Relaxed structures from a DFT study of dicobalt hexacarbonyl tert-butylacetylene adsorbed on 4H-SiC(0001), with one H on each top Si atom

They can include metastable forms and reference structures, such as a clean host or a free molecule. Learned potentials proposed many of the starting structures, and made any amorphous part.

A slab (C88Co2H48O6Si76), relaxed in r2SCAN+rVV10 with the first 57 atoms held:
220
Lattice="13.4033 0 0 -6.7016 11.6076 0 0 0 35" pbc="T T F"
H 0 0 5
H 5.291 0.611 5
H 10.582 1.222 5
H 2.469 1.833 5
H 7.76 2.444 5
H -0.353 3.055 5
H 4.938 3.666 5
H 10.229 4.277 5
H 2.116 4.887 5
H 7.407 5.498 5
H -0.705 6.109 5
H 4.585 6.72 5
H -3.527 7.331 5
H 1.764 7.942 5
H 7.054 8.553 5
H -1.058 9.164 5
H 4.233 9.775 5
H -3.88 10.386 5
H 1.411 10.997 5
C 0 0 6.098
C 5.291 0.611 6.098
C 10.582 1.222 6.098
C 2.469 1.833 6.098
C 7.76 2.444 6.098
C -0.353 3.055 6.098
C 4.938 3.666 6.098
C 10.229 4.277 6.098
C 2.116 4.887 6.098
C 7.407 5.498 6.098
C -0.705 6.109 6.098
C 4.585 6.72 6.098
C -3.527 7.331 6.098
C 1.764 7.942 6.098
C 7.054 8.553 6.098
C -1.058 9.164 6.098
C 4.233 9.775 6.098
C -3.88 10.386 6.098
C 1.411 10.997 6.098
Si 3.527 0.407 6.729
Si 8.818 1.018 6.729
Si 0.705 1.629 6.729
Si 5.996 2.24 6.729
Si 11.287 2.851 6.729
Si 3.175 3.462 6.729
Si 8.465 4.073 6.729
Si 0.353 4.684 6.729
Si 5.644 5.295 6.729
Si -2.469 5.906 6.729
Si 2.822 6.517 6.729
Si 8.113 7.128 6.729
Si 0 7.738 6.729
Si 5.291 8.349 6.729
Si -2.822 8.96 6.729
Si 2.469 9.571 6.729
Si -5.644 10.182 6.729
Si -0.353 10.793 6.729
Si 4.938 11.404 6.729
C 3.527 0.407 8.617
C 8.818 1.018 8.617
C 0.705 1.629 8.617
C 5.996 2.24 8.617
C 11.287 2.851 8.617
C 3.175 3.462 8.617
C 8.465 4.073 8.617
C 0.353 4.684 8.617
C 5.644 5.295 8.617
C -2.469 5.906 8.617
C 2.822 6.517 8.617
C 8.113 7.128 8.617
C 0 7.738 8.617
C 5.291 8.349 8.617
C -2.822 8.96 8.617
C 2.469 9.571 8.617
C -5.643 10.182 8.617
C -0.353 10.793 8.617
C 4.938 11.404 8.617
Si 0 0 9.246
Si 5.291 0.611 9.245
Si 10.582 1.222 9.245
Si 2.469 1.832 9.245
Si 7.76 2.443 9.245
Si -0.353 3.055 9.245
Si 4.938 3.666 9.246
Si 10.229 4.277 9.245
Si 2.117 4.888 9.246
Si 7.408 5.498 9.245
Si -0.706 6.109 9.246
Si 4.585 6.72 9.245
Si -3.527 7.331 9.246
Si 1.763 7.942 9.245
Si 7.055 8.553 9.245
Si -1.058 9.164 9.246
Si 4.233 9.775 9.245
Si -3.88 10.386 9.246
Si 1.411 10.996 9.246
C 0 0 11.129
C 5.291 0.61 11.129
C 10.582 1.222 11.129
C 2.469 1.832 11.128
C 7.76 2.443 11.128
C -0.353 3.055 11.128
C 4.938 3.666 11.13
C 10.229 4.277 11.129
C 2.117 4.888 11.13
C 7.408 5.498 11.128
C -0.706 6.109 11.129
C 4.585 6.72 11.13
C -3.527 7.331 11.13
C 1.763 7.942 11.128
C 7.055 8.554 11.128
C -1.058 9.164 11.13
C 4.233 9.775 11.128
C -3.88 10.386 11.13
C 1.411 10.996 11.129
Si 1.764 0.204 11.765
Si 7.055 0.814 11.764
Si 12.345 1.425 11.764
Si 4.232 2.035 11.762
Si 9.524 2.647 11.764
Si 1.41 3.258 11.762
Si 6.703 3.869 11.761
Si -1.411 4.48 11.764
Si 3.88 5.091 11.765
Si 9.171 5.702 11.764
Si 1.057 6.314 11.763
Si 6.35 6.924 11.761
Si -1.764 7.535 11.765
Si 3.527 8.147 11.761
Si -4.585 8.757 11.765
Si 0.705 9.367 11.765
Si 5.997 9.979 11.764
Si -2.116 10.589 11.765
Si 3.174 11.201 11.764
C 1.764 0.204 13.658
C 7.055 0.814 13.655
C 12.345 1.425 13.655
C 4.232 2.034 13.653
C 9.524 2.647 13.656
C 1.41 3.258 13.653
C 6.704 3.869 13.652
C -1.411 4.48 13.655
C 3.88 5.091 13.664
C 9.171 5.702 13.656
C 1.057 6.314 13.654
C 6.351 6.925 13.651
C -1.764 7.535 13.658
C 3.527 8.148 13.652
C -4.585 8.757 13.658
C 0.706 9.367 13.658
C 5.997 9.979 13.656
C -2.116 10.589 13.657
C 3.174 11.201 13.655
Si 0 0 14.274
Si 5.292 0.61 14.274
Si 10.582 1.222 14.273
Si 2.469 1.834 14.272
Si 7.761 2.443 14.271
Si -0.354 3.054 14.273
Si 4.941 3.659 14.263
Si 10.229 4.276 14.274
Si 2.109 4.887 14.268
Si 7.407 5.498 14.267
Si -0.706 6.109 14.276
Si 4.588 6.727 14.263
Si -3.527 7.331 14.275
Si 1.765 7.942 14.273
Si 7.055 8.554 14.273
Si -1.058 9.163 14.276
Si 4.232 9.776 14.273
Si -3.879 10.387 14.275
Si 1.412 10.997 14.274
H -0.001 0.001 15.765
H 5.293 0.615 15.763
H 10.582 1.222 15.763
H 2.47 1.843 15.764
H 7.758 2.445 15.762
H -0.353 3.053 15.761
H 4.956 3.636 15.754
H 10.227 4.277 15.764
H 2.087 4.884 15.759
H 7.402 5.5 15.759
H -0.703 6.106 15.765
H 4.601 6.753 15.754
H -3.53 7.329 15.765
H 1.774 7.937 15.764
H 7.05 8.547 15.764
H -1.057 9.163 15.766
H 4.23 9.774 15.761
H -3.879 10.388 15.766
H 1.412 10.998 15.764
H 3.932 5.11 16.974
H 6.66 3.972 17.675
C 3.905 5.093 18.049
H 6.616 6.541 18.023
O 4.187 1.352 18.331
O 0.393 3.517 18.398
O 0.463 6.796 18.424
O 4.337 8.783 18.396
C 3.793 2.349 18.732
C 1.465 3.65 18.769
C 6.809 3.865 18.751
C 1.522 6.604 18.808
C 3.898 7.803 18.791
H 7.884 3.864 18.95
H 6.407 2.9 19.063
C 4.693 5.058 19.134
C 6.792 6.344 19.083
H 7.87 6.292 19.248
Co 3.144 3.858 19.333
Co 3.19 6.312 19.371
C 6.142 5.019 19.516
H 6.399 7.18 19.663
C 6.329 4.82 21.018
C 3.129 3.552 21.09
C 3.202 6.583 21.133
H 5.91 3.866 21.341
H 7.392 4.824 21.268
H 5.844 5.617 21.584
O 3.125 3.362 22.216
O 3.221 6.754 22.262

A slab (C88Co2H48O6Si76), relaxed in r2SCAN+rVV10 with the first 57 atoms held:
220
Lattice="13.4033 0 0 -6.7016 11.6076 0 0 0 35" pbc="T T F"
H 0 0 5
H 5.291 0.611 5
H 10.582 1.222 5
H 2.469 1.833 5
H 7.76 2.444 5
H -0.353 3.055 5
H 4.938 3.666 5
H 10.229 4.277 5
H 2.116 4.887 5
H 7.407 5.498 5
H -0.705 6.109 5
H 4.585 6.72 5
H -3.527 7.331 5
H 1.764 7.942 5
H 7.054 8.553 5
H -1.058 9.164 5
H 4.233 9.775 5
H -3.88 10.386 5
H 1.411 10.997 5
C 0 0 6.098
C 5.291 0.611 6.098
C 10.582 1.222 6.098
C 2.469 1.833 6.098
C 7.76 2.444 6.098
C -0.353 3.055 6.098
C 4.938 3.666 6.098
C 10.229 4.277 6.098
C 2.116 4.887 6.098
C 7.407 5.498 6.098
C -0.705 6.109 6.098
C 4.585 6.72 6.098
C -3.527 7.331 6.098
C 1.764 7.942 6.098
C 7.054 8.553 6.098
C -1.058 9.164 6.098
C 4.233 9.775 6.098
C -3.88 10.386 6.098
C 1.411 10.997 6.098
Si 3.527 0.407 6.729
Si 8.818 1.018 6.729
Si 0.705 1.629 6.729
Si 5.996 2.24 6.729
Si 11.287 2.851 6.729
Si 3.175 3.462 6.729
Si 8.465 4.073 6.729
Si 0.353 4.684 6.729
Si 5.644 5.295 6.729
Si -2.469 5.906 6.729
Si 2.822 6.517 6.729
Si 8.113 7.128 6.729
Si 0 7.738 6.729
Si 5.291 8.349 6.729
Si -2.822 8.96 6.729
Si 2.469 9.571 6.729
Si -5.644 10.182 6.729
Si -0.353 10.793 6.729
Si 4.938 11.404 6.729
C 3.527 0.407 8.617
C 8.818 1.018 8.617
C 0.705 1.629 8.617
C 5.996 2.24 8.617
C 11.287 2.851 8.617
C 3.175 3.462 8.617
C 8.465 4.073 8.617
C 0.353 4.684 8.617
C 5.644 5.295 8.617
C -2.469 5.906 8.617
C 2.822 6.517 8.617
C 8.113 7.128 8.617
C 0 7.738 8.617
C 5.291 8.349 8.617
C -2.822 8.96 8.617
C 2.469 9.571 8.617
C -5.643 10.182 8.617
C -0.352 10.793 8.617
C 4.938 11.404 8.617
Si 0 0 9.245
Si 5.291 0.611 9.245
Si 10.582 1.222 9.246
Si 2.469 1.832 9.245
Si 7.76 2.443 9.245
Si -0.353 3.055 9.245
Si 4.938 3.666 9.245
Si 10.229 4.277 9.246
Si 2.117 4.888 9.245
Si 7.408 5.498 9.245
Si -0.706 6.109 9.245
Si 4.585 6.72 9.246
Si -3.527 7.331 9.246
Si 1.764 7.942 9.245
Si 7.055 8.553 9.245
Si -1.058 9.164 9.246
Si 4.233 9.775 9.245
Si -3.88 10.386 9.246
Si 1.411 10.996 9.246
C 0 0 11.129
C 5.291 0.61 11.128
C 10.582 1.222 11.129
C 2.469 1.832 11.128
C 7.76 2.443 11.129
C -0.353 3.054 11.128
C 4.938 3.666 11.13
C 10.229 4.277 11.129
C 2.117 4.888 11.13
C 7.408 5.498 11.128
C -0.706 6.109 11.129
C 4.585 6.72 11.13
C -3.527 7.331 11.129
C 1.764 7.942 11.128
C 7.055 8.553 11.129
C -1.058 9.164 11.13
C 4.233 9.775 11.129
C -3.879 10.386 11.129
C 1.411 10.996 11.129
Si 1.764 0.203 11.763
Si 7.055 0.814 11.764
Si 12.345 1.425 11.764
Si 4.233 2.035 11.761
Si 9.524 2.647 11.764
Si 1.41 3.257 11.761
Si 6.704 3.869 11.762
Si -1.411 4.48 11.764
Si 3.88 5.091 11.766
Si 9.171 5.702 11.765
Si 1.058 6.314 11.762
Si 6.35 6.924 11.762
Si -1.764 7.535 11.764
Si 3.527 8.147 11.763
Si -4.585 8.757 11.764
Si 0.706 9.367 11.765
Si 5.996 9.979 11.764
Si -2.116 10.589 11.764
Si 3.175 11.2 11.765
C 1.764 0.203 13.656
C 7.055 0.814 13.655
C 12.345 1.425 13.657
C 4.233 2.034 13.652
C 9.524 2.647 13.656
C 1.41 3.257 13.652
C 6.704 3.869 13.653
C -1.411 4.48 13.656
C 3.88 5.091 13.665
C 9.17 5.702 13.658
C 1.057 6.314 13.653
C 6.351 6.925 13.653
C -1.764 7.535 13.656
C 3.527 8.147 13.653
C -4.585 8.757 13.656
C 0.706 9.367 13.658
C 5.997 9.979 13.655
C -2.116 10.589 13.657
C 3.175 11.201 13.656
Si 0 0 14.273
Si 5.292 0.61 14.272
Si 10.581 1.222 14.274
Si 2.47 1.832 14.267
Si 7.761 2.442 14.273
Si -0.353 3.054 14.272
Si 4.943 3.66 14.264
Si 10.229 4.276 14.275
Si 2.11 4.887 14.264
Si 7.406 5.499 14.272
Si -0.707 6.109 14.273
Si 4.589 6.727 14.267
Si -3.527 7.332 14.275
Si 1.765 7.941 14.273
Si 7.055 8.554 14.274
Si -1.058 9.163 14.274
Si 4.234 9.776 14.275
Si -3.879 10.386 14.273
Si 1.412 10.996 14.275
H 0.002 0 15.764
H 5.289 0.615 15.763
H 10.582 1.222 15.764
H 2.473 1.835 15.758
H 7.759 2.442 15.761
H -0.347 3.056 15.763
H 4.96 3.638 15.754
H 10.229 4.275 15.765
H 2.083 4.883 15.755
H 7.397 5.499 15.765
H -0.705 6.109 15.761
H 4.599 6.752 15.758
H -3.528 7.332 15.765
H 1.769 7.933 15.765
H 7.053 8.553 15.762
H -1.058 9.162 15.765
H 4.235 9.773 15.763
H -3.88 10.389 15.764
H 1.412 10.997 15.765
H 3.894 5.079 16.97
H 4.097 2.097 17.768
H 1.673 3.067 17.812
C 3.9 5.091 18.045
O 7.238 3.409 18.347
O 0.306 6.117 18.372
O 6.699 7.723 18.444
O 3.629 8.917 18.419
C 3.995 1.933 18.843
C 6.463 4.147 18.752
C 1.379 6.135 18.769
C 6.155 6.787 18.81
C 3.398 7.864 18.798
C 1.669 2.854 18.884
H 3.571 0.938 19
H 1.306 1.835 19.03
C 3.611 4.345 19.12
H 4.989 1.952 19.292
H 0.971 3.536 19.37
Co 5.309 5.315 19.355
Co 3.025 6.212 19.357
C 3.08 2.99 19.48
C 3.022 2.782 20.991
C 5.574 5.192 21.114
C 2.758 6.308 21.118
H 2.626 1.791 21.218
H 4.015 2.861 21.436
H 2.374 3.522 21.463
O 5.735 5.109 22.242
O 2.589 6.361 22.246

A slab (C88Co2H48O6Si76), relaxed in r2SCAN+rVV10 with the first 57 atoms held:
220
Lattice="13.4033 0 0 -6.7016 11.6076 0 0 0 35" pbc="T T F"
H 0 0 5
H 5.291 0.611 5
H 10.582 1.222 5
H 2.469 1.833 5
H 7.76 2.444 5
H -0.353 3.055 5
H 4.938 3.666 5
H 10.229 4.277 5
H 2.116 4.887 5
H 7.407 5.498 5
H -0.705 6.109 5
H 4.585 6.72 5
H -3.527 7.331 5
H 1.764 7.942 5
H 7.054 8.553 5
H -1.058 9.164 5
H 4.233 9.775 5
H -3.88 10.386 5
H 1.411 10.997 5
C 0 0 6.098
C 5.291 0.611 6.098
C 10.582 1.222 6.098
C 2.469 1.833 6.098
C 7.76 2.444 6.098
C -0.353 3.055 6.098
C 4.938 3.666 6.098
C 10.229 4.277 6.098
C 2.116 4.887 6.098
C 7.407 5.498 6.098
C -0.705 6.109 6.098
C 4.585 6.72 6.098
C -3.527 7.331 6.098
C 1.764 7.942 6.098
C 7.054 8.553 6.098
C -1.058 9.164 6.098
C 4.233 9.775 6.098
C -3.88 10.386 6.098
C 1.411 10.997 6.098
Si 3.527 0.407 6.729
Si 8.818 1.018 6.729
Si 0.705 1.629 6.729
Si 5.996 2.24 6.729
Si 11.287 2.851 6.729
Si 3.175 3.462 6.729
Si 8.465 4.073 6.729
Si 0.353 4.684 6.729
Si 5.644 5.295 6.729
Si -2.469 5.906 6.729
Si 2.822 6.517 6.729
Si 8.113 7.128 6.729
Si 0 7.738 6.729
Si 5.291 8.349 6.729
Si -2.822 8.96 6.729
Si 2.469 9.571 6.729
Si -5.644 10.182 6.729
Si -0.353 10.793 6.729
Si 4.938 11.404 6.729
C 3.527 0.407 8.617
C 8.818 1.018 8.617
C 0.706 1.629 8.617
C 5.996 2.24 8.617
C 11.287 2.851 8.617
C 3.175 3.462 8.617
C 8.466 4.073 8.617
C 0.353 4.684 8.617
C 5.644 5.295 8.617
C -2.469 5.906 8.617
C 2.822 6.517 8.617
C 8.113 7.128 8.617
C 0 7.738 8.617
C 5.291 8.35 8.617
C -2.822 8.96 8.617
C 2.469 9.571 8.617
C -5.644 10.182 8.617
C -0.353 10.793 8.617
C 4.938 11.404 8.617
Si 0 0 9.245
Si 5.291 0.611 9.245
Si 10.582 1.222 9.246
Si 2.47 1.833 9.245
Si 7.761 2.444 9.245
Si -0.353 3.055 9.245
Si 4.938 3.665 9.245
Si 10.229 4.277 9.246
Si 2.116 4.888 9.245
Si 7.408 5.499 9.245
Si -0.705 6.109 9.246
Si 4.586 6.721 9.245
Si -3.527 7.331 9.246
Si 1.764 7.942 9.246
Si 7.055 8.553 9.246
Si -1.058 9.163 9.245
Si 4.233 9.775 9.246
Si -3.88 10.385 9.245
Si 1.411 10.996 9.245
C 0 0 11.128
C 5.291 0.611 11.129
C 10.582 1.222 11.129
C 2.47 1.833 11.129
C 7.761 2.444 11.127
C -0.353 3.055 11.129
C 4.938 3.666 11.129
C 10.229 4.277 11.13
C 2.116 4.888 11.127
C 7.408 5.499 11.128
C -0.705 6.109 11.13
C 4.586 6.721 11.128
C -3.527 7.331 11.13
C 1.764 7.942 11.129
C 7.055 8.553 11.129
C -1.058 9.163 11.128
C 4.233 9.775 11.129
C -3.88 10.385 11.127
C 1.412 10.996 11.128
Si 1.763 0.203 11.761
Si 7.056 0.815 11.761
Si 12.345 1.426 11.764
Si 4.234 2.037 11.764
Si 9.524 2.647 11.765
Si 1.41 3.259 11.761
Si 6.704 3.87 11.761
Si -1.411 4.48 11.765
Si 3.88 5.092 11.761
Si 9.171 5.702 11.765
Si 1.058 6.313 11.764
Si 6.349 6.924 11.763
Si -1.763 7.535 11.765
Si 3.527 8.146 11.764
Si -4.585 8.756 11.764
Si 0.706 9.367 11.764
Si 5.996 9.978 11.764
Si -2.116 10.588 11.761
Si 3.175 11.2 11.764
C 1.763 0.202 13.651
C 7.057 0.814 13.651
C 12.345 1.425 13.656
C 4.234 2.037 13.663
C 9.523 2.647 13.658
C 1.41 3.259 13.652
C 6.704 3.87 13.651
C -1.411 4.48 13.657
C 3.879 5.093 13.652
C 9.171 5.703 13.657
C 1.059 6.312 13.657
C 6.349 6.924 13.654
C -1.763 7.534 13.657
C 3.528 8.146 13.656
C -4.585 8.757 13.657
C 0.706 9.367 13.655
C 5.996 9.979 13.656
C -2.116 10.587 13.652
C 3.175 11.2 13.656
Si 0 0 14.271
Si 5.296 0.605 14.264
Si 10.581 1.222 14.275
Si 2.464 1.832 14.261
Si 7.759 2.443 14.273
Si -0.353 3.055 14.271
Si 4.942 3.673 14.264
Si 10.228 4.277 14.276
Si 2.117 4.887 14.271
Si 7.407 5.499 14.273
Si -0.705 6.109 14.275
Si 4.586 6.721 14.272
Si -3.526 7.331 14.276
Si 1.764 7.942 14.274
Si 7.055 8.553 14.273
Si -1.057 9.163 14.273
Si 4.233 9.775 14.274
Si -3.879 10.387 14.271
Si 1.411 10.996 14.272
H 0.005 0.002 15.762
H 5.313 0.581 15.754
H 10.582 1.221 15.765
H 2.443 1.828 15.752
H 7.748 2.442 15.763
H -0.347 3.053 15.762
H 4.953 3.699 15.754
H 10.228 4.276 15.766
H 2.121 4.878 15.762
H 7.402 5.498 15.762
H -0.704 6.108 15.765
H 4.588 6.718 15.762
H -3.526 7.333 15.766
H 1.764 7.942 15.764
H 7.054 8.553 15.764
H -1.056 9.168 15.762
H 4.233 9.775 15.764
H -3.878 10.397 15.762
H 1.407 10.996 15.762
H 4.285 2.036 16.974
H 1.484 3.021 17.837
H 1.777 0.437 17.883
C 4.331 2.047 18.049
O 7.615 4.056 18.347
O 3.582 5.697 18.323
O -2.309 9.937 18.341
O 7.971 0.804 18.365
C 6.579 3.782 18.744
C 4.107 4.767 18.734
C 6.9 0.848 18.761
C -2.001 10.96 18.751
C 1.329 2.973 18.917
C 1.607 0.489 18.961
H 0.534 0.404 19.143
C 3.563 1.969 19.145
H 0.263 2.828 19.105
Co 5.216 0.915 19.345
Co 4.95 3.355 19.333
H 1.623 3.93 19.352
H -4.602 11.244 19.431
C 2.125 1.815 19.54
C 5.268 0.632 21.106
C 1.945 1.822 21.056
C 4.947 3.657 21.091
H 0.889 1.704 21.308
H 2.498 1.004 21.52
H 2.294 2.762 21.487
O 5.293 0.455 22.234
O 4.938 3.844 22.218

A slab (C88Co2H48O6Si76), relaxed in r2SCAN+rVV10 with the first 57 atoms held:
220
Lattice="13.4033 0 0 -6.7016 11.6076 0 0 0 35" pbc="T T F"
H 0 0 5
H 5.291 0.611 5
H 10.582 1.222 5
H 2.469 1.833 5
H 7.76 2.444 5
H -0.353 3.055 5
H 4.938 3.666 5
H 10.229 4.277 5
H 2.116 4.887 5
H 7.407 5.498 5
H -0.705 6.109 5
H 4.585 6.72 5
H -3.527 7.331 5
H 1.764 7.942 5
H 7.054 8.553 5
H -1.058 9.164 5
H 4.233 9.775 5
H -3.88 10.386 5
H 1.411 10.997 5
C 0 0 6.098
C 5.291 0.611 6.098
C 10.582 1.222 6.098
C 2.469 1.833 6.098
C 7.76 2.444 6.098
C -0.353 3.055 6.098
C 4.938 3.666 6.098
C 10.229 4.277 6.098
C 2.116 4.887 6.098
C 7.407 5.498 6.098
C -0.705 6.109 6.098
C 4.585 6.72 6.098
C -3.527 7.331 6.098
C 1.764 7.942 6.098
C 7.054 8.553 6.098
C -1.058 9.164 6.098
C 4.233 9.775 6.098
C -3.88 10.386 6.098
C 1.411 10.997 6.098
Si 3.527 0.407 6.729
Si 8.818 1.018 6.729
Si 0.705 1.629 6.729
Si 5.996 2.24 6.729
Si 11.287 2.851 6.729
Si 3.175 3.462 6.729
Si 8.465 4.073 6.729
Si 0.353 4.684 6.729
Si 5.644 5.295 6.729
Si -2.469 5.906 6.729
Si 2.822 6.517 6.729
Si 8.113 7.128 6.729
Si 0 7.738 6.729
Si 5.291 8.349 6.729
Si -2.822 8.96 6.729
Si 2.469 9.571 6.729
Si -5.644 10.182 6.729
Si -0.353 10.793 6.729
Si 4.938 11.404 6.729
C 3.527 0.408 8.617
C 8.818 1.019 8.617
C 0.705 1.629 8.617
C 5.996 2.24 8.617
C 11.287 2.851 8.617
C 3.175 3.462 8.617
C 8.465 4.073 8.617
C 0.352 4.684 8.617
C 5.643 5.295 8.617
C -2.469 5.906 8.617
C 2.822 6.517 8.617
C 8.113 7.128 8.617
C 0 7.739 8.617
C 5.29 8.349 8.617
C -2.822 8.96 8.617
C 2.469 9.571 8.617
C -5.644 10.182 8.617
C -0.353 10.793 8.617
C 4.938 11.404 8.617
Si 0 0 9.246
Si 5.291 0.612 9.245
Si 10.581 1.222 9.246
Si 2.469 1.833 9.246
Si 7.76 2.444 9.246
Si -0.353 3.054 9.245
Si 4.938 3.666 9.246
Si 10.229 4.276 9.245
Si 2.116 4.887 9.245
Si 7.407 5.498 9.245
Si -0.706 6.11 9.245
Si 4.585 6.72 9.246
Si -3.527 7.331 9.245
Si 1.764 7.942 9.245
Si 7.054 8.553 9.245
Si -1.058 9.164 9.245
Si 4.232 9.775 9.246
Si -3.881 10.386 9.245
Si 1.411 10.997 9.245
C 0 0 11.13
C 5.291 0.612 11.128
C 10.581 1.222 11.13
C 2.469 1.833 11.13
C 7.76 2.444 11.129
C -0.353 3.054 11.129
C 4.938 3.666 11.129
C 10.228 4.276 11.128
C 2.116 4.887 11.129
C 7.406 5.498 11.128
C -0.706 6.11 11.13
C 4.585 6.721 11.129
C -3.527 7.332 11.129
C 1.764 7.942 11.128
C 7.053 8.553 11.128
C -1.059 9.164 11.129
C 4.232 9.775 11.13
C -3.881 10.387 11.127
C 1.411 10.998 11.128
Si 1.763 0.204 11.765
Si 7.054 0.815 11.763
Si 12.345 1.425 11.765
Si 4.232 2.037 11.764
Si 9.523 2.648 11.765
Si 1.411 3.258 11.764
Si 6.701 3.869 11.764
Si -1.412 4.479 11.761
Si 3.88 5.091 11.764
Si 9.169 5.701 11.761
Si 1.059 6.313 11.761
Si 6.348 6.924 11.763
Si -1.764 7.536 11.764
Si 3.527 8.146 11.765
Si -4.587 8.758 11.761
Si 0.706 9.368 11.761
Si 5.995 9.979 11.765
Si -2.117 10.591 11.761
Si 3.174 11.201 11.765
C 1.764 0.203 13.658
C 7.054 0.816 13.654
C 12.345 1.426 13.658
C 4.232 2.037 13.657
C 9.523 2.648 13.657
C 1.411 3.258 13.657
C 6.701 3.869 13.656
C -1.412 4.479 13.653
C 3.879 5.091 13.657
C 9.169 5.701 13.652
C 1.059 6.313 13.652
C 6.348 6.924 13.654
C -1.765 7.536 13.663
C 3.526 8.146 13.658
C -4.588 8.758 13.651
C 0.707 9.369 13.652
C 5.995 9.979 13.657
C -2.117 10.592 13.651
C 3.174 11.201 13.657
Si 0 -0.001 14.277
Si 5.291 0.612 14.272
Si 10.581 1.222 14.275
Si 2.469 1.832 14.276
Si 7.759 2.444 14.274
Si -0.353 3.055 14.272
Si 4.938 3.666 14.274
Si 10.228 4.278 14.271
Si 2.116 4.888 14.272
Si 7.405 5.499 14.272
Si -0.703 6.106 14.262
Si 4.585 6.721 14.273
Si -3.536 7.331 14.264
Si 1.762 7.942 14.271
Si 7.053 8.553 14.273
Si -1.056 9.172 14.264
Si 4.232 9.776 14.276
Si -3.879 10.385 14.273
Si 1.411 10.998 14.273
H 0.001 -0.001 15.766
H 5.293 0.608 15.762
H 10.581 1.224 15.765
H 2.469 1.833 15.766
H 7.759 2.444 15.764
H -0.355 3.061 15.763
H 4.938 3.666 15.764
H 10.234 4.285 15.763
H 2.111 4.891 15.763
H 7.408 5.502 15.761
H -0.691 6.09 15.754
H 4.586 6.72 15.764
H -3.566 7.327 15.754
H 1.753 7.939 15.763
H 7.057 8.548 15.762
H -1.044 9.198 15.754
H 4.23 9.775 15.766
H -3.873 10.377 15.763
H 1.406 10.997 15.762
H -1.811 7.588 16.982
H -1.274 4.686 17.899
H 0.816 6.229 17.931
C -1.855 7.642 18.056
O 8.761 5.176 18.333
O -5.245 9.491 18.317
O 1.325 9.562 18.337
O -2.611 11.429 18.332
C 9.299 6.1 18.739
C -4.491 8.734 18.721
C 0.283 9.325 18.745
C -2.114 10.481 18.733
C -1.163 4.594 18.982
C 0.849 6.079 19.013
H -0.506 3.747 19.189
H 1.46 5.198 19.219
C -1.413 7.034 19.166
Co -3.309 7.543 19.329
Co -1.331 8.996 19.335
H -2.141 4.377 19.414
H 1.335 6.943 19.469
C -0.562 5.873 19.586
C -0.488 5.74 21.105
C -3.582 7.412 21.087
C -1.125 9.211 21.095
H 0.14 4.889 21.376
H -1.478 5.581 21.534
H -0.057 6.636 21.557
O -3.749 7.328 22.214
O -0.994 9.341 22.222

The free adsorbate (C12Co2H10O6), relaxed in r2SCAN+rVV10:
30
C12Co2H10O6
C -2.035 -1.491 -0.485
C -1.508 -0.163 0.08
C -2.315 0.995 -0.528
C -1.67 -0.155 1.598
C -0.074 -0.01 -0.332
C 0.702 0.069 -1.425
Co 1.572 -1.06 -0.11
C 1.618 -1.339 1.651
O 1.645 -1.516 2.779
C 3.265 -1.134 -0.67
O 4.341 -1.183 -1.048
C 1.061 -2.63 -0.687
O 0.754 -3.658 -1.084
Co 1.307 1.372 -0.122
C 0.466 2.791 -0.703
O -0.058 3.727 -1.102
C 1.3 1.666 1.637
O 1.294 1.852 2.764
C 2.941 1.806 -0.693
O 3.98 2.085 -1.077
H -3.103 -1.578 -0.277
H -1.532 -2.34 -0.021
H -1.888 -1.548 -1.565
H -2.181 1.044 -1.61
H -3.376 0.851 -0.317
H -2.013 1.95 -0.097
H -1.114 -0.973 2.058
H -1.317 0.785 2.026
H -2.723 -0.272 1.862
H 0.662 0.059 -2.503
